Relaxed structures: amorphous SiO2/HfO2 with an oxide layer of 75% Cs and 25% Rb

Each slab has the added oxide between SiO2 below and HfO2 above. Learned potentials melted, quenched and relaxed it. DFT then relaxed only its middle, for up to 12 steps.

A slab (Cs6Hf24O100Rb2Si24), relaxed in r2SCAN:
156
Lattice="10.5 0 0 0 10.5 0 0 0 30" pbc="T T F"
O 10.209 9.089 5.222
O 7.659 10.104 5.212
O 9.969 1.146 5.309
O 5.818 1.536 5.327
O 5.078 9.391 5.287
O 4.571 6.675 5.403
O 2.568 8.235 5.422
O 1.618 2.688 5.572
Si 9.177 10.267 5.742
Si 6.171 0 5.788
O 4.926 4.071 5.773
O 2.42 5.132 5.813
Si 4.148 8.184 5.876
Si 1.2 8.951 5.936
O 1.77 10.483 5.948
O 7.561 3.459 5.961
Si 0.911 1.338 6.078
Si 6.017 2.934 6.166
Si 4.015 5.354 6.191
Si 1.333 4.062 6.407
O 10.188 4.301 6.413
Si 8.727 3.839 7.051
O 0.701 8.116 7.24
O 6.209 0.022 7.418
O 9.097 10.41 7.382
O 4.386 8.223 7.499
O 0.667 1.459 7.678
O 5.759 2.565 7.737
O 4.184 5.686 7.8
O 1.819 3.884 7.928
O 8.077 5.046 7.912
O 8.884 2.545 8.024
Si 9.695 1.157 8.268
Si 5.887 1.155 8.527
Si 4.749 7.035 8.559
O 4.302 0.806 8.83
O 6.361 6.863 8.769
Si 0.97 7.788 8.775
O 1.344 6.225 9.089
Si 1.702 4.661 9.328
Si 7.4 5.714 9.252
O 2.09 8.809 9.297
O 10.093 8.149 9.44
O 9.736 0.661 9.785
O 6.705 1.15 9.926
O 4.173 7.497 10.027
O 3.112 4.531 10.116
Si 3.545 0.992 10.212
O 2.008 1.494 10.158
O 0.622 3.809 10.244
O 6.567 4.665 10.162
O 8.39 6.482 10.289
Si 3.052 8.581 10.555
Si 9.29 7.75 10.755
O 4.279 2.218 11.004
O 3.631 10.039 10.972
Si 1.151 2.503 11.116
O 8.608 9.138 11.21
Si 9.622 0.209 11.366
Si 3.607 3.654 11.383
Si 6.812 1.296 11.617
Si 6.348 4.457 11.789
O 0.058 1.727 11.938
O 2.325 7.992 11.864
Rb 6.125 8.237 11.918
O 6.817 2.909 12.027
O 10.28 7.241 11.963
O 0.382 9.812 12.011
O 8.332 0.905 12.081
O 2.237 3.208 12.184
O 4.717 4.497 12.16
O 5.824 0.418 12.469
Si 0.865 8.349 12.607
O 7.045 5.511 12.72
Rb 9.281 4.057 13.05
Cs 3.41 0.568 13.908
O 0.982 8.287 14.166
Cs 8.601 8.277 14.724
Cs 6.607 1.689 15.241
Cs 1.051 5.358 15.332
Cs 5.636 5.359 15.306
Cs 0.27 1.444 15.357
O 3.486 3.463 15.983
O 8.786 3.496 15.981
O 8.635 0.041 16.174
O 4.668 1.459 17.816
O 2.087 1.625 17.937
Hf 3.393 3.431 17.87
Hf 8.496 3.68 17.867
O 7.236 5.331 17.914
O 4.523 5.382 17.897
O 9.795 5.41 17.893
O 7.248 8.547 17.937
O 9.766 8.512 17.901
O 4.526 8.698 17.945
O 2.045 5.252 17.984
O 2.069 8.689 18.013
Hf 8.471 10.244 18.037
O 7.559 1.752 18.064
Hf 3.43 10.425 18.42
Hf 8.607 6.948 18.485
Hf 3.361 6.978 18.456
O 10.131 3.223 19.024
O 10.143 0.151 19.17
Hf 6.039 1.717 19.437
O 4.83 3.403 19.433
Hf 0.688 5.149 19.439
Hf 0.651 8.718 19.42
Hf 0.876 1.74 19.539
Hf 5.89 5.162 19.481
Hf 5.93 8.7 19.514
O 7.296 3.543 19.926
O 4.766 6.969 19.863
O 10.047 6.956 19.882
O 4.79 10.445 19.851
O 7.297 10.377 19.893
O 2.013 3.479 19.962
O 2.025 6.941 19.961
O 7.275 6.956 20.003
O 2.069 10.432 19.978
O 0.879 1.702 21.613
O 6.129 1.704 21.617
O 0.884 5.205 21.616
O 6.133 5.202 21.616
O 0.882 8.706 21.616
O 6.132 8.705 21.617
O 3.407 1.704 21.815
O 8.658 1.703 21.812
O 3.411 5.202 21.814
O 8.66 5.203 21.811
O 3.41 8.704 21.814
O 8.659 8.703 21.82
Hf 2.297 3.453 22.1
Hf 7.546 3.453 22.099
Hf 2.299 6.953 22.099
Hf 7.548 6.953 22.101
Hf 2.297 10.452 22.099
Hf 7.547 10.453 22.102
Hf 4.882 1.703 23.204
Hf 10.134 1.702 23.2
Hf 4.885 5.201 23.203
Hf 10.133 5.202 23.201
Hf 4.884 8.703 23.203
Hf 10.136 8.702 23.204
O 0.929 3.453 23.571
O 3.738 3.453 23.628
O 6.18 3.452 23.573
O 8.988 3.453 23.624
O 0.931 6.954 23.572
O 3.74 6.954 23.625
O 6.181 6.951 23.574
O 8.99 6.95 23.627
O 0.932 10.454 23.573
O 3.739 10.453 23.626
O 6.18 10.455 23.575
O 8.991 10.455 23.628

A slab (Cs6Hf24O100Rb2Si24), relaxed in r2SCAN:
156
Lattice="10.5 0 0 0 10.5 0 0 0 31" pbc="T T F"
O 7.376 3.233 5.31
O 6.539 0.26 5.718
Si 7.037 1.801 6.095
O 9.09 5.178 6.21
O 6.461 5.6 6.264
Si 7.638 4.477 6.351
O 8.537 1.467 6.623
O 4.227 7.091 6.724
O 10.352 9.984 6.679
O 5.668 2.308 6.835
O 6.605 8.215 6.783
O 0.634 2.072 6.903
O 10.481 7.232 6.938
Si 6.073 9.755 6.935
Si 5.798 6.813 7.093
O 4.453 9.65 7.072
Si 9.944 0.983 7.209
O 2.06 8.692 7.205
O 3.15 3.108 7.3
O 0.946 4.693 7.312
Si 10.15 5.696 7.335
Si 3.575 8.362 7.541
Si 0.469 8.68 7.455
Si 1.544 3.213 7.641
O 7.687 3.846 7.849
Si 4.573 2.698 7.961
O 6.627 10.364 8.35
O 5.784 6.479 8.7
O 9.738 0.863 8.81
O 9.519 5.755 8.829
O 4.537 1.378 8.917
O 5.279 3.87 8.875
O 0.088 8.867 9.037
O 3.736 7.984 9.131
O 1.504 2.949 9.229
Si 6.876 3.673 9.233
Si 5.978 0.838 9.482
O 6.981 2.123 9.716
Si 10.179 10.21 9.841
Si 4.726 6.901 9.871
O 7.524 4.702 10.305
Si 9.082 5.229 10.28
O 4.022 5.597 10.486
O 9.927 3.886 10.619
O 0.975 0.084 10.708
Si 0.985 3.441 10.692
O 8.932 9.942 10.819
O 5.854 0.123 10.912
O 1.808 4.737 11.194
O 5.193 7.688 11.184
O 9.344 6.406 11.324
Si 3.351 4.756 11.709
O 1.144 2.369 11.859
O 3.987 3.287 11.916
Cs 1.992 7.969 11.902
Si 1.164 0.781 12.207
O 7.376 7.687 12.388
Si 9.057 9.998 12.44
Si 6.079 0.208 12.518
Si 8.828 7.067 12.746
Si 5.824 7.868 12.664
O 10.165 0.574 12.916
O 9.612 8.539 12.919
O 2.326 0.121 12.983
O 7.647 0.082 12.959
O 5.591 1.597 13.141
O 3.399 5.526 13.142
O 5.399 9.371 13.14
Si 4.578 2.87 13.432
Cs 8.489 3.294 13.451
O 5.569 4.196 13.739
O 5.395 6.89 13.841
O 9.008 6.104 13.949
Si 4.659 5.484 14.273
O 3.599 2.697 14.624
Cs 3.164 0.143 15.677
Cs 10.28 8.048 15.747
O 4.351 5.5 15.804
Cs 1.902 4.841 17.005
O 2.174 8.344 17.151
O 8.97 9.961 17.237
Cs 5.373 7.767 17.477
Rb 4.893 3.216 17.628
O 2.358 1.82 18.153
Rb 9.761 2.697 18.428
O 10.233 7.621 18.87
Hf 1.867 8.176 18.962
Hf 9.101 9.576 19.015
O 3.162 6.663 19.2
O 8.169 4.699 19.599
O 8.323 0.837 19.687
O 7.4 8.737 19.716
O 3.296 9.598 19.666
Hf 2.223 0.992 19.815
O 0.635 9.946 19.823
O 0.409 5.055 20.018
O 4.041 4.351 20.191
Hf 9.354 6.274 20.174
O 1.18 2.314 20.835
O 3.933 1.354 20.936
Hf 3.58 6.227 21.039
O 7.342 6.421 21.124
O 6.322 2.64 21.333
O 1.948 7.676 21.311
O 4.961 7.827 21.35
O 9.355 7.96 21.449
Hf 7.877 1.233 21.493
Hf 7.481 4.396 21.473
Hf 4.08 9.693 21.523
O 9.012 2.831 21.592
Hf 0.478 3.913 21.634
Hf 7.153 8.267 21.583
Hf 4.397 3.217 21.681
Hf 0.525 9.046 21.742
O 6.032 10.248 22.04
O 9.346 5.234 22.141
O 2.332 4.905 22.156
O 5.545 4.97 22.195
O 2.214 10.266 22.181
O 9.277 10.42 22.191
O 0.526 3.791 23.792
O 4.02 3.792 23.791
O 7.523 3.796 23.786
O 0.521 9.042 23.789
O 4.029 9.043 23.787
O 7.519 9.044 23.789
O 0.522 1.067 23.989
O 4.026 1.067 23.982
O 7.524 1.072 23.973
O 0.526 6.317 23.984
O 4.023 6.319 23.98
O 7.523 6.32 23.981
Hf 2.274 5.202 24.276
Hf 5.772 5.204 24.271
Hf 9.273 5.205 24.272
Hf 2.273 10.454 24.272
Hf 5.775 10.452 24.271
Hf 9.271 10.454 24.272
Hf 0.523 2.54 25.376
Hf 4.025 2.537 25.373
Hf 7.523 2.538 25.368
Hf 0.523 7.788 25.372
Hf 4.025 7.788 25.371
Hf 7.522 7.789 25.373
O 2.273 3.83 25.75
O 5.772 3.829 25.742
O 9.271 3.832 25.743
O 2.273 9.081 25.741
O 5.772 9.081 25.747
O 9.268 9.082 25.744
O 2.275 1.389 25.799
O 5.778 1.387 25.796
O 9.268 1.39 25.799
O 2.275 6.641 25.799
O 5.772 6.638 25.799
O 9.273 6.64 25.798

A slab (Cs6Hf24O100Rb2Si24), relaxed in r2SCAN:
156
Lattice="10.5 0 0 0 10.5 0 0 0 30" pbc="T T F"
O 6.931 1.698 5.016
O 6.355 4.455 5.246
O 7.755 9.486 5.24
O 8.863 3.273 5.365
O 6.727 7.056 5.515
O 9.401 7.14 5.603
Si 7.271 3.165 5.66
Si 6.895 0.259 5.818
O 5.298 10.439 5.82
O 0.881 2.665 5.853
O 4.234 6.1 5.93
Si 8.002 7.991 5.902
Si 5.842 5.8 6.061
O 1.516 6.285 6.069
O 3.029 1.208 6.438
Si 10.006 3.238 6.502
O 3.01 3.944 6.46
Si 10.464 6.344 6.609
Si 2.876 5.554 6.654
Si 2.219 2.569 6.772
O 10.113 4.796 6.948
Si 4.367 0.51 7.024
O 7.133 3.147 7.273
O 7.339 0.576 7.377
O 8.03 8.326 7.487
O 6.109 5.636 7.648
O 9.803 2.257 7.821
O 5.075 1.674 7.926
O 10.271 7.116 8.033
O 4.183 9.731 7.986
Si 6.678 1.872 8.143
O 2.779 5.827 8.254
O 1.797 2.549 8.352
Si 8.895 7.682 8.692
Si 0.353 2.014 9.021
Si 6.338 6.347 9.073
O 5.579 7.781 9.079
O 7.923 6.568 9.346
Si 4.93 9.222 9.385
O 0.185 0.466 9.487
O 7.116 2.066 9.656
O 0.8 5.008 9.685
Si 2.274 5.624 9.742
O 9.249 8.762 9.808
O 6.044 10.241 9.988
O 5.806 5.431 10.274
O 0.028 2.755 10.437
O 2.211 7.076 10.426
Si 9.758 10.101 10.546
O 3.3 4.667 10.568
O 3.901 9.018 10.638
Si 6.897 0.916 10.796
Si 0.071 4.295 10.934
O 8.399 0.329 11.096
Si 4.642 5.134 11.375
O 9.251 5.083 11.447
Si 3.196 7.794 11.472
Rb 2.668 1.063 11.739
O 0.229 9.718 11.761
O 6.088 1.517 12.014
O 4.278 6.658 11.989
O 0.882 4.588 12.347
O 5.163 4.083 12.429
O 0.044 7.183 12.423
Cs 7.349 7.296 12.744
O 2.346 8.46 12.663
Si 10.127 5.645 12.814
Si 0.681 8.61 12.928
Si 5.486 2.579 13.264
O 4.069 2 13.687
O 9.4 5.501 14.164
O 6.574 2.805 14.365
O 0.355 9.091 14.363
Cs 2.002 3.722 15.174
Cs 9.155 1.671 16.158
Rb 2.135 8.709 16.28
Cs 5.732 5.074 16.401
Cs 5.492 1.203 16.695
O 2.928 5.965 16.729
Cs 9.283 5.681 16.96
O 0.505 3.259 17.524
O 7.365 3.2 17.635
Si 2.347 6.045 18.192
O 0.997 6.981 18.31
O 2.337 4.628 19.109
O 3.23 6.83 19.335
O 9.275 1.897 19.429
Hf 0.448 3.196 19.417
O 5.605 4.482 19.427
O 2.326 9.41 19.41
O 9.245 9.65 19.358
O 5.837 9.741 19.426
O 2.378 1.987 19.521
O 5.6 1.963 19.497
Hf 7.495 3.256 19.538
O 9.255 4.43 19.455
O 5.919 7.263 19.514
O 9.15 7.184 19.611
Hf 0.39 8.458 19.743
Hf 4.025 3.233 19.945
Hf 4.188 8.566 19.945
Hf 7.546 8.513 19.984
Hf 2.226 0.587 21.005
Hf 5.827 0.663 21.032
Hf 9.304 0.657 20.987
Hf 9.283 5.729 21.007
Hf 5.784 5.838 20.983
O 0.652 4.726 21.061
O 7.484 4.754 21.145
Hf 2.315 5.844 21.078
O 0.52 9.953 21.155
O 3.957 4.704 21.341
O 4.04 10.043 21.286
O 7.56 9.974 21.327
O 0.541 1.942 21.431
O 7.512 1.984 21.398
O 0.696 7.279 21.362
O 4.057 2.021 21.535
O 7.508 7.248 21.545
O 4.087 7.316 21.54
O 9.299 0.847 23.147
O 2.301 0.853 23.15
O 5.803 0.854 23.149
O 2.295 6.102 23.148
O 5.801 6.104 23.145
O 9.304 6.097 23.145
O 2.301 3.378 23.338
O 5.801 3.38 23.336
O 9.301 3.373 23.342
O 2.301 8.628 23.339
O 5.801 8.63 23.337
O 9.302 8.625 23.338
Hf 0.551 2.26 23.63
Hf 4.051 2.263 23.631
Hf 7.55 2.26 23.632
Hf 0.55 7.508 23.632
Hf 4.049 7.514 23.628
Hf 7.55 7.512 23.626
Hf 2.3 4.846 24.73
Hf 5.801 4.847 24.727
Hf 9.301 4.845 24.73
Hf 2.301 10.095 24.731
Hf 5.802 10.096 24.73
Hf 9.301 10.094 24.73
O 0.549 0.885 25.102
O 4.051 0.888 25.101
O 7.551 0.887 25.106
O 0.548 6.136 25.106
O 4.049 6.138 25.098
O 7.55 6.139 25.098
O 0.552 3.695 25.156
O 4.051 3.697 25.156
O 7.548 3.697 25.156
O 0.551 8.944 25.158
O 4.052 8.946 25.158
O 7.55 8.946 25.153

A slab (Cs6Hf24O100Rb2Si24), relaxed in r2SCAN:
156
Lattice="10.5 0 0 0 10.5 0 0 0 31" pbc="T T F"
O 0.493 5.216 5.498
O 2.573 7.153 5.686
O 10.473 7.84 5.941
O 10.097 2.412 6.101
Si 1.056 6.641 6.123
O 5.292 7.533 6.205
O 3.752 9.564 6.238
O 7.954 8.522 6.351
Si 0.107 3.94 6.49
Si 3.743 7.962 6.538
O 7.368 5.939 6.565
O 5.491 1.182 6.704
Si 6.806 7.455 6.821
O 10.063 10.273 6.828
Si 9.496 8.738 6.893
O 2.925 1.389 6.977
Si 4.159 0.345 7.13
O 8.011 1.134 7.238
Si 9.605 1.288 7.21
O 1.523 3.655 7.194
O 6.892 3.44 7.358
O 9.396 4.462 7.427
Si 6.64 1.864 7.635
Si 7.82 4.749 7.591
O 1.114 6.364 7.715
Si 2.595 2.684 7.867
O 3.295 7.754 8.102
O 3.906 3.559 8.186
O 6.683 7.696 8.433
O 9.544 8.254 8.454
O 10.08 1.79 8.703
O 5.128 5.672 8.654
O 4.412 10.347 8.666
Si 2.109 6.927 8.847
O 7.615 5.301 9.109
O 6.284 1.548 9.201
O 2.072 2.208 9.303
Si 4.027 4.717 9.307
Si 6.416 6.373 9.317
O 2.704 5.625 9.591
O 1.33 7.971 9.787
Si 5.319 0.411 9.868
Si 0.613 1.892 9.921
Si 10.193 7.889 9.927
O 6.369 9.92 10.585
O 9.952 6.464 10.658
O 0.5 0.56 10.796
O 4.547 4.232 10.76
O 0.014 3.042 10.883
O 6.325 6.739 10.884
O 4.289 0.956 10.965
O 9.644 8.975 10.967
Cs 7.606 3.325 11.252
O 2.322 3.49 11.724
Si 9.983 10.287 11.819
O 8.436 0.363 12.11
Si 6.984 10.036 12.1
Si 3.779 4.01 12.239
Si 0.815 3.469 12.251
Si 9.897 6.282 12.346
O 8.275 6.084 12.545
Si 6.883 6.963 12.467
Si 4.397 1.146 12.587
O 7.286 8.561 12.597
O 0.014 4.774 12.714
O 4.645 2.718 12.825
Cs 3.137 7.773 12.783
O 5.805 0.334 12.952
O 2.975 0.651 13.201
O 0.1 7.362 13.22
O 0.367 10.27 13.17
O 3.569 5.106 13.304
O 0.794 2.327 13.412
O 5.911 6.568 13.606
Si 1.439 0.848 13.871
Cs 6.909 4.057 14.648
O 1.454 0.658 15.417
Cs 2.574 3.813 15.832
Rb 10.429 8.681 15.838
O 4.969 2.726 15.985
Cs 9.684 2.361 16.675
Cs 5.467 6.559 16.864
O 7.163 0.985 17.602
O 7.171 4.009 17.608
Hf 5.871 2.516 17.657
Rb 2.663 0.651 18.168
O 4.158 2.918 18.893
O 1.371 8.977 19.128
O 1.256 2.738 19.173
O 3.745 5.855 19.191
O 9.036 9.338 19.2
O 9.014 2.405 19.294
O 1.23 5.795 19.343
O 8.979 5.964 19.329
O 6.509 6.099 19.372
O 6.475 9.294 19.375
Hf 7.802 0.6 19.553
Hf 7.829 4.199 19.648
O 6.57 2.408 19.681
Hf 2.596 4.147 19.721
Hf 2.386 7.43 19.745
Hf 7.896 7.696 19.85
O 4.15 0.606 20.564
O 4.083 7.852 20.734
Hf 0.018 2.341 20.779
Hf 5.189 5.926 20.848
Hf 0.055 9.489 20.786
Hf 5.045 2.364 20.917
Hf 10.36 5.831 20.901
O 9.323 0.602 20.959
Hf 5.259 9.511 20.95
O 9.321 4.117 21.084
O 4.006 4.142 21.187
O 9.369 7.696 21.183
O 1.26 0.627 21.3
O 6.565 4.325 21.296
O 6.62 0.586 21.356
O 1.344 4.157 21.363
O 1.36 7.558 21.378
O 6.572 7.64 21.408
O 0.165 2.404 22.999
O 5.414 2.41 23.009
O 0.162 5.903 23
O 5.413 5.906 23.009
O 0.164 9.403 23.003
O 5.413 9.406 23.007
O 2.695 2.401 23.203
O 7.944 2.402 23.194
O 2.694 5.904 23.204
O 7.94 5.9 23.201
O 2.693 9.402 23.206
O 7.943 9.402 23.193
Hf 1.581 0.652 23.488
Hf 6.829 0.652 23.484
Hf 6.826 4.15 23.492
Hf 1.581 4.152 23.485
Hf 1.58 7.652 23.488
Hf 6.829 7.652 23.487
Hf 4.166 2.402 24.595
Hf 9.417 2.4 24.584
Hf 4.166 5.902 24.596
Hf 9.417 5.899 24.586
Hf 4.168 9.402 24.594
Hf 9.414 9.4 24.585
O 8.27 0.65 25.008
O 0.212 0.655 24.959
O 3.021 0.652 25.02
O 5.464 0.655 24.961
O 0.212 4.15 24.956
O 8.271 4.148 25.014
O 3.02 4.153 25.015
O 5.463 4.153 24.971
O 0.213 7.649 24.959
O 3.022 7.653 25.019
O 5.465 7.655 24.965
O 8.272 7.653 25.009

A slab (Cs6Hf24O100Rb2Si24), relaxed in r2SCAN:
156
Lattice="10.5 0 0 0 10.5 0 0 0 30" pbc="T T F"
O 1.396 0.926 5.09
O 4.021 1.155 5.132
O 2.792 8.955 5.137
O 6.609 2.054 5.286
O 0.823 3.657 5.396
O 9.337 1.757 5.538
Si 2.76 0.124 5.551
O 4.261 6.503 5.588
O 4.731 3.863 5.661
Si 0.438 2.083 5.781
Si 5.057 2.26 5.819
O 1.676 6.366 5.985
Si 2.963 7.455 5.968
O 9.622 5.495 6.197
Si 7.914 2.068 6.291
Si 0.707 5.04 6.334
Si 5.08 5.308 6.386
O 6.716 5.609 6.398
O 8.079 3.522 6.995
Si 8.201 5.135 6.967
O 2.84 0.066 7.17
O 0.707 1.94 7.363
O 5.08 1.998 7.431
O 3.342 8.028 7.445
O 7.493 1.018 7.482
O 5.368 9.921 7.745
O 1.086 4.467 7.847
O 4.499 5.243 7.915
Si 3.788 9.513 7.938
Si 6.01 0.874 8.161
O 8.447 5.785 8.424
Si 0.792 3.009 8.566
Si 4.734 5.835 9.479
O 3.54 9.825 9.483
O 6.153 1.235 9.69
O 10.106 3.335 9.667
O 1.799 2.522 9.774
Si 7.808 5.013 9.847
O 4.569 7.446 9.802
O 6.289 5.552 9.853
O 7.566 3.392 10.266
O 8.735 0.931 10.448
O 3.736 5.149 10.525
Si 7.369 1.804 10.632
Si 4.031 8.755 10.599
Si 0.735 3.216 10.892
O 10.433 9.362 10.951
O 8.744 5.607 11.06
O 1.313 4.649 11.25
O 2.618 8.539 11.348
Rb 3.893 1.696 11.371
O 5.172 9.459 11.492
Si 9.132 10.21 11.486
O 7.77 9.365 11.757
Si 2.806 4.937 11.897
Si 1.271 9.227 11.92
O 6.71 1.264 12.05
O 0.335 2.451 12.222
O 1.647 0.232 12.408
Si 6.43 10.111 12.416
Si 8.893 5.759 12.654
O 2.485 6.317 12.72
O 3.405 3.824 12.814
O 9.567 0.337 12.912
Si 0.475 1.12 13.213
O 10.344 6.018 13.205
O 0.853 8.352 13.193
O 7.663 5.598 13.55
Si 1.256 6.846 13.674
O 6.071 9.883 13.91
Cs 5.197 7.047 14.039
O 0.792 1.319 14.712
O 1.593 6.769 15.189
Cs 3.545 0.308 15.465
Cs 6.521 3.205 15.64
Cs 1.466 3.871 15.572
O 9.175 3.765 16.999
O 3.905 2.947 17.058
Cs 9.839 6.827 17.07
Rb 10.092 1.185 17.372
Cs 3.685 6.075 17.647
O 7.028 4.628 18.308
O 3.303 0.29 18.383
O 1.323 3.156 18.364
Si 8.538 4.01 18.421
Hf 3.175 2.271 18.664
O 8.236 2.721 19.424
O 9.38 5.042 19.435
O 5.199 8.101 19.6
O 1.039 0.416 19.729
O 1.741 5.753 19.725
O 8.758 7.924 19.685
O 1.729 8.427 19.75
O 8.647 10.476 19.801
O 4.866 2.6 19.912
O 5.039 5.391 19.935
Hf 3.59 9.435 19.89
O 5.503 10.492 19.859
Hf 0.757 4.1 20.049
Hf 6.362 3.987 20.123
Hf 7.016 9.119 20.221
Hf 10.385 9.278 20.255
O 2.369 2.927 20.671
Hf 8.616 1.497 21.213
O 10.308 2.585 21.248
Hf 8.834 6.474 21.262
Hf 5.07 6.727 21.347
Hf 5.33 1.249 21.355
Hf 1.453 1.354 21.393
Hf 1.841 6.849 21.372
O 3.517 8.065 21.521
O 3.398 0.294 21.551
O 6.883 2.52 21.573
O 7.126 5.201 21.635
O 6.991 7.715 21.573
O 10.444 7.813 21.623
O 0.014 5.295 21.787
O 7.006 10.475 21.828
O 10.299 0.022 21.879
O 3.402 5.543 21.931
O 1.688 1.217 23.467
O 5.198 1.217 23.469
O 8.688 1.218 23.47
O 1.692 6.468 23.467
O 5.196 6.466 23.468
O 8.69 6.468 23.468
O 1.692 3.937 23.656
O 5.194 3.936 23.658
O 8.696 3.938 23.66
O 1.688 9.188 23.671
O 5.192 9.188 23.668
O 8.686 9.187 23.669
Hf 3.444 5.051 23.945
Hf 6.944 5.054 23.945
Hf 10.444 5.052 23.947
Hf 3.44 10.299 23.952
Hf 6.94 10.304 23.957
Hf 10.436 10.3 23.954
Hf 1.69 2.465 25.05
Hf 5.192 2.465 25.052
Hf 8.692 2.466 25.054
Hf 1.689 7.711 25.057
Hf 5.19 7.712 25.057
Hf 8.687 7.712 25.058
O 3.44 1.165 25.424
O 6.941 1.169 25.433
O 10.437 1.166 25.426
O 3.44 6.412 25.423
O 6.941 6.414 25.427
O 10.441 6.414 25.425
O 3.441 3.607 25.47
O 6.943 3.612 25.471
O 10.445 3.61 25.476
O 3.44 8.855 25.479
O 6.937 8.859 25.486
O 10.436 8.856 25.481

A slab (Cs6Hf24O100Rb2Si24), relaxed in r2SCAN:
156
Lattice="10.5 0 0 0 10.5 0 0 0 30" pbc="T T F"
O 7.506 3.908 5.004
O 5.923 6.235 5.193
O 10.264 2.8 5.281
Si 8.931 3.667 5.79
O 4.933 3.802 5.837
Si 6.281 4.722 5.765
O 3.517 6.931 5.822
O 5.306 8.948 5.835
O 1.143 0.468 5.911
O 2.437 2.69 5.918
O 4.754 1.205 6.129
O 9.44 5.187 6.1
Si 5.055 7.336 6.059
Si 0.943 2.064 6.197
O 1.452 8.335 6.317
Si 3.985 2.627 6.466
O 1.377 5.684 6.642
Si 2.263 7.018 6.825
Si 4.836 10.209 6.794
Si 1.723 9.815 6.896
O 8.547 2.899 7.173
O 3.308 9.922 7.221
O 6.855 5.044 7.254
Si 10.419 5.594 7.321
O 5.298 7.05 7.646
O 0.447 2.175 7.766
O 3.798 2.827 8.07
O 10.167 6.987 8.097
O 5.816 10.239 8.1
Si 6.586 6.3 8.238
O 7.691 7.498 8.303
O 1.031 9.946 8.318
Si 9.658 3 8.351
O 2.628 7.058 8.406
O 10.247 4.505 8.503
Si 9.036 7.339 9.233
Si 6.4 0.608 9.341
O 5.901 2.138 9.313
O 7.952 0.064 9.488
Si 4.412 2.776 9.617
O 6.321 5.662 9.617
O 9.097 2.686 9.837
O 9.727 8.671 9.839
Si 0.678 9.399 9.799
Si 2.584 6.986 9.993
O 4.482 4.246 10.343
O 1.112 3.028 10.397
O 1.854 8.394 10.398
O 8.692 6.387 10.508
O 1.721 5.769 10.597
O 4.071 6.812 10.656
O 3.601 1.936 10.75
Si 5.223 5.63 10.759
O 0.495 0.058 10.904
O 6.075 0.057 10.865
Si 7.551 9.794 10.925
Si 10.108 2.967 11.081
O 7.119 8.26 11.103
Si 1.472 4.349 11.313
Si 7.698 6.851 11.814
O 10.402 4.385 11.891
O 6.235 5.951 11.99
Rb 4.084 9.399 12.042
O 8.582 10.16 12.098
Si 10.062 0.325 12.214
O 9.769 1.921 12.243
Si 3.331 2.343 12.403
O 2.613 3.905 12.354
O 2.117 1.404 13.008
O 8.415 7.039 13.172
O 4.629 2.307 13.251
O 0.187 10.319 13.592
Cs 0.854 7.291 13.717
Si 1.736 0.273 14.194
O 2.718 9.546 14.18
Cs 4.873 4.891 14.573
Cs 0.03 3.466 15.071
Cs 8.158 9.399 15.264
O 1.426 0.936 15.639
O 2.296 6.119 15.73
Cs 4.594 0.238 16.382
O 7.656 4.491 16.751
O 4.929 6.504 16.994
O 1.213 8.702 16.959
O 9.523 1.713 17.21
Rb 10.218 6.28 17.187
Hf 2.831 7.231 17.21
Hf 0.665 0.065 17.457
O 7.914 7.709 17.464
Hf 6.715 6.06 17.642
Cs 3.648 3.381 18.02
Hf 8.213 2.922 18.11
O 3.812 8.795 18.145
O 6.42 1.922 18.189
O 2.084 0.604 18.604
O 2.305 6.121 18.78
O 9.423 4.332 18.913
O 9.71 10.009 18.863
O 6.209 4.651 18.983
O 6.397 9.824 19.094
Hf 8.268 8.62 19.336
O 6.593 7.216 19.645
Hf 4.893 8.59 19.716
O 9.47 7.134 19.862
Hf 6.273 1.12 19.986
O 8.211 1.91 20.07
O 4.349 1.664 20.187
Hf 2.504 0.765 20.628
Hf 9.58 5.341 20.571
Hf 9.813 0.66 20.701
O 0.867 1.91 20.67
Hf 5.956 5.574 20.683
Hf 2.724 5.692 20.688
O 4.286 6.946 20.715
O 4.221 4.45 21.039
O 0.946 4.816 21.11
O 4.142 9.742 21.083
O 8.124 9.748 21.068
O 0.934 9.886 21.138
O 7.769 4.753 21.185
O 2.608 0.563 22.783
O 6.109 0.567 22.783
O 9.61 0.562 22.785
O 2.607 5.811 22.767
O 6.105 5.815 22.767
O 9.611 5.811 22.77
O 2.608 3.281 22.968
O 6.11 3.286 22.97
O 9.612 3.281 22.966
O 2.608 8.536 22.975
O 6.11 8.54 22.978
O 9.608 8.536 22.974
Hf 0.861 4.398 23.249
Hf 4.358 4.397 23.249
Hf 7.862 4.397 23.247
Hf 0.859 9.65 23.266
Hf 4.359 9.65 23.265
Hf 7.86 9.651 23.268
Hf 2.609 1.813 24.366
Hf 6.11 1.815 24.365
Hf 9.611 1.815 24.365
Hf 2.607 7.057 24.356
Hf 6.108 7.058 24.356
Hf 9.608 7.059 24.358
O 0.862 0.516 24.742
O 4.36 0.515 24.741
O 7.86 0.518 24.742
O 0.862 5.761 24.726
O 4.357 5.76 24.724
O 7.857 5.763 24.72
O 0.859 2.96 24.784
O 4.358 2.958 24.782
O 7.862 2.96 24.78
O 0.857 8.203 24.788
O 4.357 8.201 24.786
O 7.859 8.203 24.789
